Relaxed structures: P42/mnm MgF2(100) on Fm-3m HfO2(111)

4 cells of MgF2(100) on 5 of HfO2(111), with [001] along [1-21]; the film is strained by +1.9% and −2.9% in the plane and +1.1% along its normal. The learned potential PET-MAD placed the film on the substrate, for up to three pairs of terminations. DFT then relaxed up to 6 Å on each side of the interface, with the rest of the substrate held and the rest of the film rigid, and the same atoms of each slab alone.

The interface (64 F, 35 Hf, 32 Mg and 70 O atoms), relaxed in r2SCAN+rVV10:
201
Lattice="0 6.1702 0 -8.9059 -3.0851 0 0 0 51.84" pbc="T T F"
O -8.904 -1.029 6.705
O -5.342 -1.029 6.705
O -7.123 2.056 6.705
O -3.56 2.056 6.705
O -1.779 5.142 6.705
Hf -7.128 -0.006 7.503
Hf -3.565 -0.006 7.503
Hf -5.346 3.079 7.503
Hf -1.784 3.079 7.503
Hf -0.003 6.164 7.503
O -7.124 -2.058 8.236
O -8.905 1.027 8.236
O -5.343 1.027 8.236
O -1.78 1.027 8.236
O -3.561 4.112 8.236
O -7.125 -0.002 9.637
O -3.562 -0.002 9.637
O -5.343 3.083 9.637
O -1.781 3.083 9.637
O 0 6.168 9.637
Hf -7.131 -2.059 10.379
Hf -5.35 1.026 10.379
Hf -1.787 1.026 10.379
Hf -3.569 4.111 10.379
Hf -0.006 4.111 10.379
O -5.344 -1.03 11.107
O -7.125 2.055 11.107
O -3.563 2.055 11.107
O 0 2.055 11.107
O -1.782 5.14 11.107
O -7.125 -2.057 12.575
O -5.343 1.028 12.575
O -1.781 1.028 12.575
O -3.562 4.114 12.575
O 0 4.114 12.575
Hf -5.343 -1.028 13.302
Hf -7.125 2.057 13.302
Hf -3.562 2.057 13.302
Hf 0 2.057 13.302
Hf -1.781 5.142 13.302
O -7.125 0 14.029
O -3.562 0 14.029
O 0 0 14.029
O -5.343 3.085 14.029
O -1.781 3.085 14.029
O -5.343 -1.028 15.483
O -7.125 2.057 15.483
O -3.562 2.057 15.483
O 0 2.057 15.483
O -1.781 5.142 15.483
Hf -7.125 0 16.21
Hf -3.562 0 16.21
Hf 0 0 16.21
Hf -5.343 3.085 16.21
Hf -1.781 3.085 16.21
O -7.125 -2.057 16.938
O -5.343 1.028 16.938
O -1.781 1.028 16.938
O -3.562 4.114 16.938
O 0 4.114 16.938
O -7.125 0 18.392
O -3.562 0 18.392
O 0 0 18.392
O -5.343 3.085 18.392
O -1.781 3.085 18.392
Hf -7.125 -2.057 19.119
Hf -5.343 1.028 19.119
Hf -1.781 1.028 19.119
Hf -3.562 4.114 19.119
Hf 0 4.114 19.119
O -5.343 -1.028 19.846
O -7.125 2.057 19.846
O -3.562 2.057 19.846
O 0 2.057 19.846
O -1.781 5.142 19.846
O -1.78 1.014 21.266
O -5.261 1.157 21.345
O -3.571 4.117 21.276
O -7.119 -2.254 21.355
O -0.085 4.236 21.353
Hf -8.883 -1.022 22.02
Hf -7.12 1.967 22.041
Hf -3.526 2.049 22.013
Hf -1.837 5.151 22.013
Hf -5.351 -1.036 22.053
O -7.114 -0.065 22.074
O -3.476 0.017 22.84
O -1.872 3.069 22.797
O -0.155 0.082 22.984
O -5.174 3.161 23.02
O -8.726 -0.378 23.984
O -5.504 -0.448 24.026
O -7.107 1.726 24.187
O -1.958 5.029 24.545
O -3.391 1.96 24.617
Hf -1.58 2.995 24.922
Hf -3.761 -0.113 25.038
Hf -8.826 2.855 24.984
O -7.146 -2.122 25.055
Hf -5.408 2.852 25.055
Hf -7.133 -0.11 25.242
O -0.801 1.293 25.911
O -5.275 1.021 26.056
O -0.042 4.207 26.105
O -4.589 4.375 26.068
F -2.604 -0.189 27.009
F -2.336 3.022 26.964
F -6.649 2.799 27.113
F -6.946 -0.429 27.282
Mg -1.459 1.33 27.781
Mg -1.278 4.422 27.827
Mg -5.653 -1.847 27.89
Mg -5.793 1.24 27.966
F -0.398 5.987 28.604
F -4.757 2.766 28.728
F -0.434 2.809 28.695
F -4.836 -0.273 28.756
F -2.614 1.287 29.348
F -2.58 4.389 29.341
F -7.004 -1.847 29.401
F -7.104 1.277 29.373
Mg -8.018 -0.293 30.174
Mg -3.528 -0.259 30.213
Mg -8.024 2.828 30.184
Mg -3.511 2.833 30.218
F -0.052 4.363 31.045
F -4.459 1.283 31.086
F -0.042 1.27 31.059
F -4.454 4.362 31.083
F -6.71 -0.264 31.66
F -2.243 -0.262 31.674
F -6.714 2.814 31.671
F -2.237 2.82 31.676
Mg -5.779 -1.808 32.54
Mg -5.779 1.277 32.54
Mg -1.326 1.277 32.54
Mg -1.326 4.362 32.54
F -4.881 -0.269 33.429
F -4.881 2.816 33.429
F -0.428 2.816 33.429
F -0.428 5.902 33.429
F -7.108 -1.808 33.969
F -7.108 1.277 33.969
F -2.655 1.277 33.969
F -2.655 4.362 33.969
Mg -8.006 -0.263 34.857
Mg -3.553 -0.263 34.857
Mg -8.006 2.822 34.857
Mg -3.553 2.822 34.857
F -8.904 -1.804 35.747
F -8.904 1.282 35.747
F -4.451 1.281 35.747
F -4.451 4.367 35.747
F -6.677 -0.263 36.286
F -2.224 -0.263 36.286
F -6.677 2.822 36.286
F -2.224 2.822 36.286
Mg -5.779 -1.808 37.176
Mg -5.779 1.277 37.176
Mg -1.326 1.277 37.176
Mg -1.326 4.362 37.176
F -4.881 -0.269 38.065
F -4.881 2.816 38.065
F -0.428 2.816 38.065
F -0.428 5.902 38.065
F -7.108 -1.808 38.605
F -7.108 1.277 38.605
F -2.655 1.277 38.605
F -2.655 4.362 38.605
Mg -8.006 -0.263 39.493
Mg -3.553 -0.263 39.493
Mg -8.006 2.822 39.493
Mg -3.553 2.822 39.493
F -4.472 1.278 40.37
F -0.019 1.278 40.37
F -4.472 4.363 40.37
F -0.019 4.363 40.37
F -6.704 -0.265 40.959
F -2.251 -0.265 40.959
F -6.704 2.821 40.959
F -2.251 2.821 40.959
Mg -5.778 -1.807 41.828
Mg -5.778 1.278 41.828
Mg -1.325 1.278 41.828
Mg -1.325 4.363 41.828
F -4.825 -0.265 42.68
F -4.825 2.82 42.68
F -0.372 2.82 42.68
F -0.372 5.905 42.68
F -6.997 -1.806 43.361
F -6.997 1.279 43.361
F -2.544 1.279 43.361
F -2.544 4.364 43.361
Mg -8.066 -0.265 44.193
Mg -3.613 -0.265 44.193
Mg -8.066 2.82 44.193
Mg -3.613 2.82 44.193
F -8.693 -1.808 45.142
F -8.693 1.277 45.142
F -4.24 1.277 45.142
F -4.24 4.362 45.142

The strained slab of P42/mnm MgF2(100) alone (64 F and 32 Mg atoms), relaxed in r2SCAN+rVV10:
96
Lattice="0 6.1702 0 -8.9059 -3.0851 0 0 0 32" pbc="T T F"
F -6.478 -0.268 6.892
F -2.025 -0.268 6.892
F -6.478 2.817 6.892
F -2.025 2.817 6.892
Mg -5.839 -1.81 7.823
Mg -5.839 1.275 7.823
Mg -1.386 1.275 7.823
Mg -1.386 4.36 7.823
F -4.769 -0.268 8.655
F -4.769 2.817 8.655
F -0.316 2.817 8.655
F -0.316 5.902 8.655
F -7.049 -1.81 9.336
F -7.049 1.275 9.336
F -2.596 1.275 9.336
F -2.596 4.36 9.336
Mg -8.001 -0.268 10.182
Mg -3.548 -0.268 10.182
Mg -8.001 2.817 10.182
Mg -3.548 2.817 10.182
F -4.474 1.275 11.055
F -0.021 1.275 11.055
F -4.474 4.36 11.055
F -0.021 4.36 11.055
F -6.699 -0.267 11.649
F -2.247 -0.267 11.649
F -6.699 2.818 11.649
F -2.247 2.818 11.649
Mg -5.779 -1.81 12.524
Mg -5.779 1.276 12.524
Mg -1.326 1.276 12.524
Mg -1.326 4.361 12.524
F -4.881 -0.27 13.412
F -4.881 2.815 13.412
F -0.428 2.815 13.412
F -0.428 5.9 13.412
F -7.108 -1.809 13.952
F -7.108 1.276 13.952
F -2.655 1.276 13.952
F -2.655 4.361 13.952
Mg -8.005 -0.265 14.841
Mg -3.553 -0.265 14.841
Mg -8.005 2.82 14.841
Mg -3.553 2.82 14.841
F -8.904 -1.805 15.73
F -8.904 1.28 15.73
F -4.451 1.28 15.73
F -4.451 4.365 15.73
F -6.677 -0.265 16.269
F -2.224 -0.265 16.269
F -6.677 2.82 16.269
F -2.224 2.82 16.269
Mg -5.779 -1.81 17.159
Mg -5.779 1.276 17.159
Mg -1.326 1.276 17.159
Mg -1.326 4.361 17.159
F -4.881 -0.27 18.048
F -4.881 2.815 18.048
F -0.428 2.815 18.048
F -0.428 5.9 18.048
F -7.108 -1.809 18.588
F -7.108 1.276 18.588
F -2.655 1.276 18.588
F -2.655 4.361 18.588
Mg -8.005 -0.265 19.476
Mg -3.553 -0.265 19.476
Mg -8.005 2.82 19.476
Mg -3.553 2.82 19.476
F -4.471 1.277 20.354
F -0.019 1.277 20.354
F -4.471 4.362 20.354
F -0.019 4.362 20.354
F -6.704 -0.266 20.943
F -2.251 -0.266 20.943
F -6.704 2.819 20.943
F -2.251 2.819 20.943
Mg -5.777 -1.809 21.811
Mg -5.777 1.276 21.811
Mg -1.324 1.276 21.811
Mg -1.324 4.361 21.811
F -4.824 -0.267 22.663
F -4.824 2.818 22.663
F -0.372 2.818 22.663
F -0.372 5.904 22.663
F -6.997 -1.808 23.344
F -6.997 1.278 23.344
F -2.544 1.278 23.344
F -2.544 4.363 23.344
Mg -8.066 -0.267 24.177
Mg -3.613 -0.267 24.177
Mg -8.066 2.818 24.177
Mg -3.613 2.818 24.177
F -8.693 -1.81 25.125
F -8.693 1.275 25.125
F -4.24 1.275 25.125
F -4.24 4.36 25.125
